Relaxed surfaces of HfPbO4 (Cmmm)

Miller indices refer to the conventional cell with roughly a = 7.0 Å, b = 6.9 Å, c = 3.3 Å. A slab's termination, or an adsorbate's site, needn't be the most stable one. Unless it was free, the lattice is the bulk crystal's, which may come from another functional.

A (010) slab (5 Hf, 20 O and 5 Pb atoms), relaxed in r2SCAN+rVV10:
30
Lattice="3.2823 0 0 0 6.9593 0 0 0 31.4521" pbc="T T F"
O 1.641 0 7.51
Hf 0 0 8.613
O 0 2.14 8.588
O 0 4.819 8.588
Pb 1.641 3.48 8.895
O 1.641 0 10.079
O 1.641 3.48 10.981
Pb 1.641 0 12.205
O 0 1.422 12.273
Hf 0 3.48 12.325
O 0 5.537 12.273
O 1.641 3.48 13.571
O 1.641 0 14.418
Hf 0 0 15.726
O 0 2.088 15.726
Pb 1.641 3.48 15.726
O 0 4.871 15.726
O 1.641 0 17.034
O 1.641 3.48 17.881
Hf 0 3.48 19.127
Pb 1.641 0 19.247
O 0 1.422 19.179
O 0 5.537 19.179
O 1.641 3.48 20.471
O 1.641 0 21.373
Pb 1.641 3.48 22.557
Hf 0 0 22.839
O 0 2.14 22.864
O 0 4.819 22.864
O 1.641 0 23.942
